Relaxed point defects in YSiTe3 (R-3)

Each is one defect in a periodic cell, named by the atoms that it adds and removes. Nearby atoms may have rearranged, and its site needn't be the most stable one. Unless it was free, the lattice is the bulk crystal's, which may come from another functional.

One interstitial Te atom (Si10Te31Y10, charge +2), relaxed in r2SCAN+rVV10:
51
Lattice="0 -8.3816 -7.2597 10.8881 -6.2862 0 -3.6294 -10.477 7.2597" pbc="T T T"
Si -0.117 -8.4 -6.162
Te 6.374 -10.447 -5.413
Te 2.292 -8.027 -5.353
Te 9.753 -16.808 -5.303
Te 6.055 -14.599 -5.306
Te 2.141 -12.93 -5.298
Te 9.613 -12.612 -5.339
Te 3.64 -10.523 -4.373
Te 8.488 -18.877 -1.951
Te 4.836 -16.742 -1.96
Te 1.274 -14.612 -1.973
Te 8.516 -14.631 -1.965
Te 8.382 -10.457 -1.975
Te 4.874 -12.636 -1.894
Te 1.171 -10.468 -1.891
Te 4.883 -8.336 -1.876
Te 1.219 -6.318 -1.94
Si 3.65 -18.833 -1.196
Si -0.011 -12.595 -1.156
Si 7.294 -12.585 -1.152
Si 3.604 -6.28 -1.148
Y 0.05 -16.688 -0.151
Y -0.07 -4.174 -0.152
Y 7.269 -20.953 0.006
Y 7.292 -16.739 -0.046
Y 3.641 -10.508 0.038
Y 3.641 -14.687 0.056
Y -0.007 -8.353 0.058
Y 7.28 -8.398 0.085
Si 3.74 -18.667 1.107
Si 0.025 -12.553 1.151
Si 7.239 -12.566 1.156
Si 3.684 -6.422 1.156
Te 6.1 -18.801 1.941
Te -1.167 -14.659 1.9
Te 6.078 -14.666 1.945
Te -1.2 -10.494 1.945
Te -1.232 -6.224 1.903
Te 2.364 -16.764 1.969
Te 2.416 -12.579 1.956
Te 6.047 -10.499 1.98
Te 2.453 -8.448 1.982
Te 4.857 -16.852 5.282
Te 1.158 -14.685 5.302
Te -2.386 -12.547 5.266
Te 4.852 -12.54 5.311
Te 1.248 -10.495 5.298
Te -2.455 -8.39 5.298
Si 7.263 -16.781 6.052
Y 3.649 -14.745 7.109
Y 0.003 -12.558 7.211

One interstitial Te atom (Si10Te31Y10, charge +4), relaxed in r2SCAN+rVV10:
51
Lattice="0 -8.3816 -7.2597 10.8881 -6.2862 0 -3.6294 -10.477 7.2597" pbc="T T T"
Si -0.118 -8.431 -6.14
Te 2.45 -12.596 -5.458
Te 6.066 -10.459 -5.482
Te 2.385 -8.372 -5.48
Te 6.087 -14.67 -5.285
Te 9.695 -12.606 -5.307
Te 9.732 -16.813 -5.241
Te 3.632 -10.476 -3.636
Te 8.51 -18.854 -1.954
Te 1.315 -14.637 -2.015
Te 8.46 -14.63 -1.963
Te 8.419 -10.427 -2.027
Te 1.178 -6.284 -1.989
Te 4.848 -16.775 -1.915
Te 4.874 -12.583 -1.793
Te 1.201 -10.494 -1.788
Te 4.819 -8.36 -1.812
Si 3.603 -18.856 -1.187
Si 3.53 -6.208 -1.167
Si -0.009 -12.701 -1.14
Si 7.378 -12.523 -1.131
Y 0.022 -16.678 -0.12
Y -0.073 -4.144 -0.113
Y 7.248 -20.951 -0.021
Y 7.278 -16.765 0.009
Y 3.615 -14.756 0.109
Y 7.339 -8.428 0.103
Y -0.055 -8.28 0.061
Y 3.614 -10.491 0.292
Si 3.648 -18.729 1.127
Si 0.032 -12.578 1.173
Si 7.262 -12.534 1.187
Si 3.737 -6.367 1.152
Te 6.016 -18.861 1.944
Te -1.21 -14.659 1.906
Te 6.096 -14.634 1.947
Te -1.159 -10.485 1.924
Te -1.213 -6.205 1.946
Te 2.324 -16.795 2.004
Te 2.404 -12.653 2.027
Te 2.385 -8.288 2.021
Te 6.097 -10.473 2.055
Te 1.253 -14.763 5.225
Te -2.462 -12.577 5.191
Te 1.232 -10.396 5.215
Te 4.845 -16.846 5.299
Te 4.795 -12.567 5.325
Te -2.461 -8.418 5.3
Si 7.259 -16.803 6.061
Y 0.023 -12.56 6.953
Y 3.692 -14.77 7.187

One interstitial Te atom (Si10Te31Y10, charge -2), loosely relaxed in r2SCAN+rVV10:
51
Lattice="0 -8.3816 -7.2597 10.8881 -6.2862 0 -3.6294 -10.477 7.2597" pbc="T T T"
Y 7.202 -12.531 -7.142
Y 3.815 -10.597 -6.977
Si 0.012 -8.425 -6.116
Te 9.642 -16.793 -5.414
Te 2.145 -12.795 -5.352
Te 9.714 -12.639 -5.31
Te 2.384 -8.443 -5.254
Te 5.531 -11.955 -4.754
Te 4.814 -16.713 -2.292
Te 8.346 -14.697 -1.993
Te 8.336 -10.592 -2.038
Te 4.728 -8.475 -1.956
Te 1.161 -6.352 -2.003
Te 8.472 -18.882 -1.909
Te 1.187 -14.723 -1.85
Te 1.2 -10.577 -1.908
Te 4.708 -12.678 -1.572
Si 3.714 -18.713 -1.176
Si 3.546 -6.378 -1.165
Si -0.023 -12.639 -1.099
Si 7.189 -12.644 -1.102
Y -0.053 -4.209 -0.158
Y -0.136 -8.457 -0.076
Y 7.236 -8.434 -0.144
Y 7.234 -20.958 0.02
Y 7.026 -16.783 -0.032
Y 0.004 -16.819 0.101
Y 3.659 -14.916 0.128
Y 3.554 -10.508 0.155
Si 4.324 -17.666 0.883
Si 3.437 -6.451 1.136
Si -0.013 -12.566 1.204
Si 7.256 -12.601 1.197
Te 2.893 -20.258 1.343
Te 5.873 -6.701 1.823
Te -1.265 -10.485 1.899
Te 6.103 -10.486 1.92
Te -1.219 -6.294 1.862
Te -1.23 -14.654 1.971
Te 6.08 -14.661 1.996
Te 2.367 -12.627 2.011
Te 2.182 -8.453 1.96
Te 6.24 -18.866 2.062
Te 2.311 -16.721 2.157
Te 4.885 -16.743 5.348
Te 4.845 -12.512 5.332
Te 1.15 -14.753 5.398
Te -2.284 -12.545 5.388
Te 1.237 -10.491 5.444
Te -2.394 -8.402 5.372
Si 7.296 -16.793 6.101

One interstitial Te atom (Si10Te31Y10, charge +3, atomic moments summing to 0.6 μB), relaxed in r2SCAN+rVV10:
51
Lattice="0 -8.3816 -7.2597 10.8881 -6.2862 0 -3.6294 -10.477 7.2597" pbc="T T T"
Si -0.123 -8.346 -6.222
Te 2.323 -8.199 -5.596
Te 6.05 -10.473 -5.468
Te 2.44 -12.592 -5.437
Te 9.76 -16.753 -5.3
Te 6.092 -14.652 -5.303
Te 9.624 -12.573 -5.348
Te 3.633 -10.474 -3.633
Te 1.376 -14.602 -2.015
Te 8.392 -10.489 -1.975
Te 1.17 -6.302 -1.972
Te 8.53 -18.849 -1.946
Te 4.838 -16.771 -1.888
Te 8.531 -14.669 -1.923
Te 1.213 -10.482 -1.804
Te 4.825 -8.361 -1.833
Te 4.943 -12.754 -1.676
Si 3.602 -18.859 -1.183
Si 3.53 -6.218 -1.167
Si 0.022 -12.685 -1.143
Si 7.389 -12.609 -1.048
Y 0.005 -16.651 -0.199
Y -0.072 -4.147 -0.111
Y 7.241 -20.945 -0.025
Y 7.284 -16.773 0.017
Y 7.338 -8.426 0.099
Y -0.011 -8.302 0.107
Y 3.632 -14.781 0.188
Y 3.666 -10.554 0.223
Si 3.615 -18.748 1.131
Si 3.733 -6.353 1.15
Si 0.037 -12.575 1.171
Si 7.32 -12.573 1.256
Te 5.993 -18.867 1.938
Te -1.201 -14.662 1.879
Te -1.166 -10.498 1.942
Te 2.262 -16.831 2.004
Te 6.13 -14.676 2.004
Te 2.404 -12.624 2.039
Te 6.113 -10.494 2.049
Te 2.457 -8.337 2.003
Te -1.146 -6.203 1.994
Te 1.18 -14.713 5.242
Te -2.483 -12.556 5.198
Te 1.234 -10.424 5.208
Te -2.494 -8.374 5.245
Te 4.784 -16.851 5.25
Te 4.806 -12.554 5.304
Si 7.204 -16.762 5.992
Y -0.033 -12.497 7.022
Y 3.649 -14.749 7.139

One interstitial Te atom (Si10Te31Y10, charge +1, atomic moments summing to 0.6 μB), loosely relaxed in r2SCAN+rVV10:
51
Lattice="0 -8.3816 -7.2597 10.8881 -6.2862 0 -3.6294 -10.477 7.2597" pbc="T T T"
Si -0.061 -8.338 -6.187
Te 6.344 -10.361 -5.505
Te 9.735 -16.75 -5.369
Te 9.604 -12.583 -5.364
Te 2.332 -8.114 -5.417
Te 6.044 -14.549 -5.339
Te 3.524 -11.056 -4.478
Te 4.877 -16.665 -1.982
Te 8.343 -10.461 -1.999
Te 8.499 -18.848 -1.942
Te 1.269 -14.589 -1.876
Te 8.564 -14.612 -1.946
Te 4.83 -8.39 -1.937
Te 1.19 -6.324 -1.936
Te 4.904 -12.714 -1.791
Te 1.132 -10.44 -1.836
Si 3.717 -18.767 -1.22
Si 3.585 -6.322 -1.173
Si -0.016 -12.557 -1.095
Si 7.323 -12.594 -1.11
Y -0.119 -4.137 -0.191
Y 0.056 -20.856 -0.067
Y 0.028 -16.705 -0.102
Y 7.284 -20.934 0
Y 7.311 -16.711 -0.04
Y 3.633 -10.551 0.012
Y 7.235 -8.353 0.029
Y 3.637 -14.721 0.132
Y 0.007 -8.343 0.11
Si 3.807 -18.675 1.08
Si 3.683 -6.46 1.131
Si 7.247 -12.555 1.188
Si 0.005 -12.548 1.206
Te 6.166 -18.765 1.93
Te -1.175 -14.664 1.93
Te -1.237 -6.198 1.937
Te 2.384 -16.807 1.982
Te 6.1 -14.658 1.976
Te 2.405 -12.577 1.991
Te -1.202 -10.468 1.984
Te 6.052 -10.472 1.957
Te 2.493 -8.495 1.982
Te 1.946 -4.779 2.014
Te 4.849 -16.804 5.259
Te 1.128 -14.698 5.323
Te -2.381 -12.521 5.281
Te 4.893 -12.487 5.27
Te 1.305 -10.426 5.29
Te -2.433 -8.356 5.274
Si 7.257 -16.736 6.03
Y 3.659 -14.655 7.094

One interstitial Te atom (Si10Te31Y10, charge -1, atomic moments summing to 0.6 μB), loosely relaxed in r2SCAN+rVV10:
51
Lattice="0 -8.3816 -7.2597 10.8881 -6.2862 0 -3.6294 -10.477 7.2597" pbc="T T T"
Y 7.21 -12.541 -7.128
Y 3.772 -10.601 -7.003
Si 0.012 -8.424 -6.099
Te 9.651 -16.794 -5.389
Te 2.136 -12.812 -5.341
Te 9.715 -12.629 -5.296
Te 2.394 -8.442 -5.251
Te 5.499 -11.916 -4.739
Te 4.834 -16.691 -2.174
Te 8.383 -14.693 -1.997
Te 8.335 -10.587 -2.026
Te 4.753 -8.463 -1.958
Te 1.178 -6.338 -2
Te 8.473 -18.883 -1.917
Te 1.177 -14.713 -1.853
Te 1.196 -10.564 -1.925
Te 4.729 -12.695 -1.593
Si 3.682 -18.769 -1.255
Si 3.561 -6.377 -1.157
Si 7.206 -12.651 -1.105
Si -0.022 -12.62 -1.105
Y -0.095 -8.432 -0.066
Y 7.24 -8.434 -0.111
Y -0.058 -4.209 -0.142
Y 7.241 -20.972 0.013
Y 7.144 -16.774 -0.02
Y -0.022 -16.818 0.082
Y 3.562 -10.504 0.116
Y 3.597 -14.836 0.152
Si 4.231 -17.818 0.836
Si 3.456 -6.448 1.147
Si -0.017 -12.562 1.199
Si 7.248 -12.615 1.194
Te 2.865 -20.266 1.288
Te -1.236 -10.473 1.918
Te 6.087 -10.505 1.925
Te 5.878 -6.69 1.883
Te -1.231 -6.3 1.881
Te 6.247 -18.815 2.028
Te 6.069 -14.69 1.994
Te -1.234 -14.649 1.976
Te 2.363 -12.6 2.012
Te 2.221 -8.463 1.964
Te 2.331 -16.689 2.133
Te 4.855 -12.54 5.306
Te 4.87 -16.751 5.365
Te 1.167 -14.757 5.4
Te -2.315 -12.548 5.376
Te 1.21 -10.491 5.401
Te -2.408 -8.41 5.363
Si 7.282 -16.797 6.117

Y in place of one Si atom (Si9Te30Y11, charge +1), loosely relaxed in r2SCAN+rVV10:
50
Lattice="0 -8.3816 -7.2597 10.8881 -6.2862 0 -3.6294 -10.477 7.2597" pbc="T T T"
Y 3.645 -10.428 -7.133
Te 9.878 -13.01 -6.044
Te 6.042 -14.623 -5.382
Te 9.491 -16.898 -5.266
Te 2.451 -12.603 -5.271
Te 6.207 -10.517 -5.347
Te 2.69 -8.307 -5.292
Y 0.143 -8.515 -3.871
Te 8.448 -18.798 -2.026
Te 4.834 -16.781 -1.984
Te 1.2 -14.661 -2.009
Te 4.914 -12.551 -1.974
Te 4.838 -8.369 -1.976
Te 8.484 -14.626 -1.913
Te 8.544 -10.455 -1.944
Te 1.23 -10.553 -1.832
Te 1.164 -6.271 -1.829
Si 3.628 -18.869 -1.194
Si -0.087 -12.667 -1.185
Si 3.648 -6.304 -1.175
Si 7.294 -12.479 -1.15
Y 7.287 -20.905 -0.14
Y 3.635 -14.666 -0.068
Y 0.022 -16.77 -0.018
Y 7.223 -16.796 -0.001
Y 3.72 -10.482 0.012
Y 7.27 -8.361 -0.002
Y 0 -8.415 0.178
Y -0.052 -4.127 0.178
Si 3.676 -18.864 1.113
Si -0.031 -12.607 1.124
Si 3.635 -6.276 1.141
Si 7.276 -12.583 1.159
Te 6.082 -18.922 1.9
Te 2.515 -16.752 1.881
Te -1.241 -14.675 1.9
Te 6.042 -14.658 1.879
Te 2.379 -12.589 1.861
Te 6.044 -10.522 1.944
Te 2.495 -8.387 1.949
Te -1.248 -10.562 1.965
Te -1.238 -6.349 2.007
Te 4.777 -16.758 5.212
Te 4.817 -12.551 5.226
Te -2.404 -8.351 5.233
Te 1.015 -14.619 5.261
Te 1.217 -10.509 5.32
Te -2.595 -12.259 5.757
Si 7.022 -16.391 6.311
Y 3.502 -14.655 7.061

Y in place of one Si atom (Si9Te30Y11, charge +3), loosely relaxed in r2SCAN+rVV10:
50
Lattice="0 -8.3816 -7.2597 10.8881 -6.2862 0 -3.6294 -10.477 7.2597" pbc="T T T"
Y 7.191 -12.506 -7.192
Te 2.55 -8.205 -5.629
Te 2.471 -12.567 -5.442
Te 5.88 -10.316 -5.378
Te 6.044 -14.682 -5.338
Te 9.268 -12.287 -5.075
Y -0.051 -8.132 -3.868
Te 4.759 -8.397 -2.164
Te 1.324 -14.542 -2.112
Te 4.893 -12.524 -2.075
Te 4.882 -16.789 -2.003
Te 1.099 -10.46 -1.981
Te 8.483 -10.414 -1.965
Te 8.402 -19.062 -1.903
Te 8.465 -14.641 -1.893
Te 1.287 -6.31 -1.852
Si 3.705 -18.871 -1.186
Si -0.076 -12.631 -1.223
Si 7.254 -12.463 -1.21
Si 3.764 -6.306 -1.213
Si 10.467 -7.041 -0.821
Te -2.587 -17.52 -0.494
Y 0.385 -16.634 -0.174
Y 3.781 -14.599 -0.094
Y 3.642 -10.474 -0.098
Y 7.082 -8.347 -0.149
Y 7.262 -16.845 -0.013
Y -0.014 -4.269 -0.025
Y -0.022 -8.407 0.18
Y 7.158 -20.94 0.335
Si 3.615 -18.795 1.118
Si 0.069 -12.559 1.087
Si 7.273 -12.527 1.099
Si 3.672 -6.291 1.099
Te 9.768 -8.121 1.424
Te -1.038 -14.704 1.847
Te 2.47 -12.544 1.841
Te 2.537 -16.649 1.897
Te 6.151 -14.635 1.899
Te 6.041 -10.456 1.866
Te 2.495 -8.377 1.891
Te 5.977 -18.718 2.026
Te -1.219 -10.566 1.965
Te -1.242 -6.239 1.977
Te 1.263 -14.7 5.191
Te -2.489 -12.723 5.191
Te 1.319 -10.496 5.197
Te 4.793 -16.683 5.293
Te 4.928 -12.602 5.38
Y 0.027 -12.607 7.056

Y in place of one Si atom (Si9Te30Y11, charge -1), loosely relaxed in r2SCAN+rVV10:
50
Lattice="0 -8.3816 -7.2597 10.8881 -6.2862 0 -3.6294 -10.477 7.2597" pbc="T T T"
Te 9.517 -17.023 -5.361
Te 2.432 -12.631 -5.357
Te 6.06 -10.426 -5.354
Te 2.71 -8.353 -5.392
Te 5.998 -14.681 -5.34
Te 9.527 -12.317 -5.339
Y 0.012 -8.379 -4.301
Te 8.431 -18.871 -2
Te 4.82 -16.79 -1.991
Te 8.474 -14.65 -2.004
Te 1.212 -14.638 -2.018
Te 4.884 -12.588 -2.017
Te 1.177 -10.5 -2.005
Te 8.481 -10.455 -1.997
Te 4.867 -8.383 -2.037
Te 1.228 -6.31 -1.971
Si 3.622 -18.879 -1.178
Si -0.068 -12.611 -1.238
Si 7.282 -12.509 -1.231
Si 3.691 -6.314 -1.233
Y 3.638 -14.668 -0.066
Y 3.676 -10.478 -0.11
Y 7.26 -20.958 0.019
Y 7.239 -16.807 -0.046
Y 0.02 -16.733 -0.01
Y -0.003 -8.391 0.01
Y 7.247 -8.376 -0.007
Y -0.019 -4.182 -0.007
Si 3.644 -18.833 1.132
Si 7.265 -12.6 1.083
Si -0.008 -12.546 1.077
Si 3.633 -6.297 1.084
Te 2.404 -12.53 1.816
Te 2.454 -8.404 1.847
Te 6.042 -18.773 1.931
Te 2.52 -16.71 1.915
Te 6.069 -14.671 1.867
Te -1.176 -14.591 1.936
Te 5.984 -10.571 1.88
Te -1.218 -10.491 1.904
Te -1.243 -6.378 1.912
Te 1.207 -14.687 5.267
Te 4.835 -12.562 5.294
Te 1.23 -10.462 5.286
Te 4.985 -16.77 5.616
Te -2.512 -12.442 5.602
Te -2.497 -8.521 5.62
Si 7.25 -16.769 7.1
Y 3.614 -14.662 7.25
Y 0.005 -12.575 7.227

Y in place of one Si atom (Si9Te30Y11, charge +2, atomic moments summing to 0.6 μB), loosely relaxed in r2SCAN+rVV10:
50
Lattice="0 -8.3816 -7.2597 10.8881 -6.2862 0 -3.6294 -10.477 7.2597" pbc="T T T"
Y 3.681 -10.445 -7.112
Te 9.86 -13.008 -6.016
Te 6.049 -14.624 -5.391
Te 9.495 -16.935 -5.277
Te 2.445 -12.62 -5.283
Te 6.224 -10.517 -5.329
Te 2.693 -8.308 -5.282
Y 0.145 -8.493 -3.831
Te 8.46 -18.774 -2.055
Te 4.829 -16.784 -1.994
Te 1.206 -14.663 -2.028
Te 4.91 -12.549 -1.984
Te 8.548 -10.449 -1.96
Te 4.826 -8.378 -2.003
Te 8.489 -14.616 -1.907
Te 1.232 -10.557 -1.838
Te 1.178 -6.286 -1.832
Si 3.63 -18.872 -1.193
Si -0.081 -12.673 -1.193
Si 7.289 -12.469 -1.16
Si 3.664 -6.305 -1.174
Y 7.294 -20.9 -0.147
Y 3.637 -14.663 -0.076
Y 0.037 -16.759 -0.025
Y 7.212 -16.785 -0.003
Y 3.713 -10.489 0.012
Y 7.237 -8.354 -0.049
Y 0.001 -8.434 0.191
Y -0.044 -4.204 0.151
Si 3.685 -18.862 1.116
Si -0.035 -12.614 1.12
Si 3.639 -6.293 1.14
Si 7.268 -12.578 1.15
Te 6.095 -18.922 1.903
Te 2.51 -16.758 1.888
Te -1.247 -14.681 1.906
Te 6.034 -14.652 1.884
Te 2.376 -12.597 1.859
Te 6.063 -10.504 1.947
Te -1.259 -10.574 1.97
Te 2.495 -8.397 1.953
Te -1.252 -6.344 2.027
Te 4.779 -16.741 5.195
Te 4.829 -12.546 5.218
Te -2.397 -8.345 5.225
Te 1.01 -14.613 5.253
Te 1.214 -10.517 5.324
Te -2.627 -12.222 5.881
Si 6.995 -16.336 6.325
Y 3.497 -14.646 7.051

Y in place of one Si atom (Si9Te30Y11, charge +4, atomic moments summing to 0.6 μB), loosely relaxed in r2SCAN+rVV10:
50
Lattice="0 -8.3816 -7.2597 10.8881 -6.2862 0 -3.6294 -10.477 7.2597" pbc="T T T"
Te 6.052 -14.694 -5.403
Te 2.466 -12.621 -5.444
Te 5.997 -10.335 -5.36
Te 2.852 -8.38 -5.299
Te 9.288 -12.138 -5.04
Y 0.022 -8.195 -3.971
Te 4.774 -8.386 -2.227
Te 1.222 -14.627 -2.081
Te 4.887 -12.536 -2.138
Te 8.516 -10.459 -2.075
Te 8.386 -18.962 -1.987
Te 4.861 -16.767 -2.046
Te 8.495 -14.636 -1.988
Te 1.111 -10.495 -2.029
Te 1.284 -6.313 -1.936
Si 7.251 -12.492 -1.28
Si 3.754 -6.302 -1.264
Si 3.673 -18.82 -1.194
Si -0.101 -12.641 -1.246
Si 10.444 -7.131 -0.634
Y 7.099 -8.358 -0.203
Y 7.252 -16.757 -0.056
Y 3.727 -14.588 -0.145
Y 3.64 -10.492 -0.149
Y 0.017 -4.294 -0.068
Y 3.559 -22.987 -0.002
Y 0.3 -16.666 -0.023
Y -0.002 -8.417 0.112
Y 7.163 -20.775 0.217
Te -2.797 -17.667 0.27
Si 7.286 -12.526 1.034
Si 3.649 -18.748 1.114
Si 0.044 -12.517 1.061
Si 3.668 -6.324 1.052
Te 9.66 -8.309 1.535
Te 2.445 -12.53 1.81
Te 6.046 -10.455 1.789
Te 2.575 -16.615 1.935
Te -1.112 -14.633 1.866
Te 6.109 -14.592 1.85
Te -1.231 -10.523 1.937
Te 2.5 -8.405 1.85
Te -1.235 -6.267 1.916
Te 6.019 -18.667 2.012
Te 1.257 -14.68 5.173
Te 4.912 -16.658 5.333
Te -2.451 -12.615 5.259
Te 4.878 -12.554 5.343
Te 1.261 -10.464 5.258
Y 0.058 -12.636 7.111

Y in place of one Te atom (Si10Te29Y11, charge +1), loosely relaxed in r2SCAN+rVV10:
50
Lattice="0 -8.3816 -7.2597 10.8881 -6.2862 0 -3.6294 -10.477 7.2597" pbc="T T T"
Y 7.366 -12.588 -7.056
Si 0.592 -8.475 -5.808
Te 2.42 -12.465 -5.534
Te 9.83 -16.784 -5.378
Te 5.792 -10.355 -5.405
Te 9.881 -12.632 -5.309
Te 6.055 -14.699 -5.233
Y 2.858 -9.646 -4.229
Te 8.409 -18.832 -1.95
Te 1.194 -14.636 -1.996
Te 8.387 -14.621 -1.953
Te 8.381 -10.458 -2.031
Te 1.263 -6.295 -2.028
Te 4.787 -16.754 -1.918
Te 4.767 -12.5 -1.904
Te 4.776 -8.388 -1.924
Te 1.146 -10.493 -1.794
Si 3.549 -18.828 -1.158
Si -0.11 -12.658 -1.156
Si 7.215 -12.519 -1.177
Si 3.622 -6.243 -1.152
Y -0.056 -16.694 -0.097
Y -0.055 -4.115 -0.146
Y 7.186 -20.958 0.036
Y 7.202 -16.752 0.023
Y 3.608 -14.639 0.026
Y -0.082 -8.264 -0.008
Y 3.627 -10.452 0.148
Y 7.366 -8.356 0.055
Si 3.508 -18.757 1.147
Si 7.227 -12.52 1.135
Si -0.028 -12.545 1.155
Si 3.704 -6.289 1.173
Te 2.265 -16.72 1.944
Te -1.248 -14.623 1.931
Te 6.034 -14.604 1.945
Te -1.218 -10.449 1.901
Te 2.354 -8.28 1.934
Te -1.252 -6.217 1.9
Te 5.894 -18.82 1.952
Te 2.357 -12.564 1.965
Te 6.071 -10.441 1.993
Te -2.502 -12.534 5.152
Te 1.184 -10.335 5.206
Te 1.413 -14.806 5.291
Te -2.459 -8.372 5.34
Te 4.725 -12.552 5.381
Te 4.998 -16.688 5.577
Si -3.437 -10.493 6.392
Y 0.016 -12.618 6.815

Y in place of one Te atom (Si10Te29Y11, charge +3), relaxed in r2SCAN+rVV10:
50
Lattice="0 -8.3816 -7.2597 10.8881 -6.2862 0 -3.6294 -10.477 7.2597" pbc="T T T"
Y 7.403 -12.618 -7.161
Si 0.556 -8.465 -6.032
Te 2.363 -12.513 -5.492
Te 5.907 -10.369 -5.5
Te 9.886 -16.721 -5.358
Te 9.949 -12.69 -5.377
Te 6.044 -14.621 -5.211
Y 3.487 -10.316 -3.675
Te 8.436 -18.792 -1.995
Te 1.198 -14.602 -2.018
Te 8.391 -14.567 -1.98
Te 8.347 -10.377 -2.027
Te 1.215 -6.283 -2
Te 4.768 -16.736 -1.947
Te 4.756 -12.466 -1.849
Te 1.111 -10.419 -1.797
Te 4.843 -8.325 -1.785
Si 3.545 -18.822 -1.192
Si -0.099 -12.625 -1.159
Si 7.266 -12.467 -1.165
Si 3.562 -6.202 -1.138
Y -0.106 -4.128 -0.162
Y -0.096 -16.631 -0.145
Y 7.212 -20.928 -0.044
Y 7.205 -16.725 -0.02
Y 3.561 -14.679 0.049
Y -0.12 -8.24 0.039
Y 7.353 -8.356 0.161
Y 3.555 -10.418 0.286
Si 3.575 -18.697 1.11
Si -0.048 -12.535 1.151
Si 7.185 -12.509 1.151
Si 3.702 -6.269 1.177
Te 5.944 -18.827 1.921
Te 2.225 -16.746 1.933
Te -1.272 -14.62 1.905
Te 6.009 -14.605 1.92
Te -1.237 -10.447 1.908
Te -1.293 -6.178 1.907
Te 2.333 -12.596 1.992
Te 6.037 -10.441 2.043
Te 2.325 -8.213 1.996
Te -2.486 -12.565 5.134
Te -2.493 -8.372 5.25
Te 1.353 -14.781 5.27
Te 4.729 -12.544 5.344
Te 1.141 -10.367 5.256
Te 4.917 -16.774 5.438
Si 7.345 -16.775 6.212
Y -0.02 -12.652 6.848

Y in place of one Te atom (Si10Te29Y11, charge +2, atomic moments summing to 0.5 μB), loosely relaxed in r2SCAN+rVV10:
50
Lattice="0 -8.3816 -7.2597 10.8881 -6.2862 0 -3.6294 -10.477 7.2597" pbc="T T T"
Y 7.371 -12.587 -7.058
Si 0.524 -8.48 -5.826
Te 2.411 -12.494 -5.519
Te 5.823 -10.362 -5.398
Te 9.816 -16.776 -5.347
Te 9.896 -12.665 -5.279
Te 6.05 -14.688 -5.218
Y 2.931 -9.688 -4.208
Te 8.411 -18.84 -1.958
Te 1.222 -14.598 -2.033
Te 8.387 -14.611 -1.951
Te 8.367 -10.446 -2.019
Te 1.26 -6.29 -2.017
Te 4.791 -16.76 -1.922
Te 4.759 -12.485 -1.92
Te 4.784 -8.37 -1.926
Te 1.127 -10.465 -1.816
Si 3.542 -18.828 -1.165
Si -0.105 -12.643 -1.165
Si 7.204 -12.518 -1.174
Si 3.622 -6.233 -1.155
Y -0.023 -16.616 -0.146
Y -0.073 -4.135 -0.148
Y 7.201 -20.95 0.034
Y 7.207 -16.751 0.022
Y 3.623 -14.636 0.018
Y -0.092 -8.264 0.012
Y 3.607 -10.452 0.146
Y 7.337 -8.37 0.067
Si 3.518 -18.749 1.139
Si -0.02 -12.541 1.147
Si 7.206 -12.524 1.139
Si 3.71 -6.29 1.166
Te 2.26 -16.722 1.932
Te -1.238 -14.621 1.929
Te -1.215 -10.456 1.907
Te 2.36 -8.267 1.949
Te -1.27 -6.205 1.902
Te 5.899 -18.837 1.958
Te 6.031 -14.613 1.954
Te 2.363 -12.566 1.964
Te 6.049 -10.443 1.997
Te -2.494 -12.539 5.169
Te 1.163 -10.346 5.223
Te 1.439 -14.816 5.281
Te -2.465 -8.381 5.338
Te 4.731 -12.556 5.393
Te 5 -16.708 5.556
Si 7.427 -16.782 6.368
Y 0.035 -12.65 6.83

Y in place of one Te atom (Si10Te29Y11, charge +4, atomic moments summing to 0.4 μB), loosely relaxed in r2SCAN+rVV10:
50
Lattice="0 -8.3816 -7.2597 10.8881 -6.2862 0 -3.6294 -10.477 7.2597" pbc="T T T"
Si -0.039 -8.311 -6.14
Te 5.924 -10.403 -5.579
Te 2.389 -12.512 -5.53
Te 9.78 -16.712 -5.291
Te 6.077 -14.585 -5.283
Te 9.703 -12.514 -5.325
Y 3.702 -10.618 -3.54
Te 8.479 -18.764 -1.978
Te 8.461 -14.597 -1.95
Te 1.303 -14.531 -2.004
Te 8.375 -10.407 -2.016
Te 1.177 -6.278 -1.99
Te 4.779 -16.698 -1.912
Te 1.209 -10.41 -1.79
Te 4.813 -8.382 -1.795
Te 4.867 -12.598 -1.674
Si 3.545 -18.793 -1.22
Si 3.532 -6.249 -1.17
Si -0.044 -12.582 -1.144
Si 7.385 -12.509 -1.078
Y -0.066 -16.537 -0.224
Y 7.184 -20.86 -0.074
Y -0.108 -4.123 -0.128
Y 7.23 -16.709 0.003
Y 7.324 -8.353 0.101
Y -0.068 -8.262 0.09
Y 3.577 -14.736 0.186
Y 3.595 -10.452 0.362
Si 3.566 -18.713 1.083
Si 3.725 -6.286 1.143
Si -0.038 -12.535 1.169
Si 7.276 -12.501 1.233
Te 5.929 -18.808 1.917
Te 2.145 -16.824 1.943
Te -1.295 -14.624 1.879
Te -1.228 -10.454 1.938
Te 6.076 -14.597 1.973
Te 2.381 -8.214 2.036
Te -1.201 -6.164 1.978
Te 2.328 -12.611 2.051
Te 6.111 -10.42 2.063
Te 1.297 -14.844 5.149
Te -2.51 -12.521 5.185
Te 1.129 -10.351 5.248
Te -2.525 -8.325 5.24
Te 4.839 -16.793 5.271
Te 4.737 -12.497 5.269
Si 7.247 -16.717 6.062
Y 0.045 -12.717 6.772
Y 3.721 -14.706 7.182
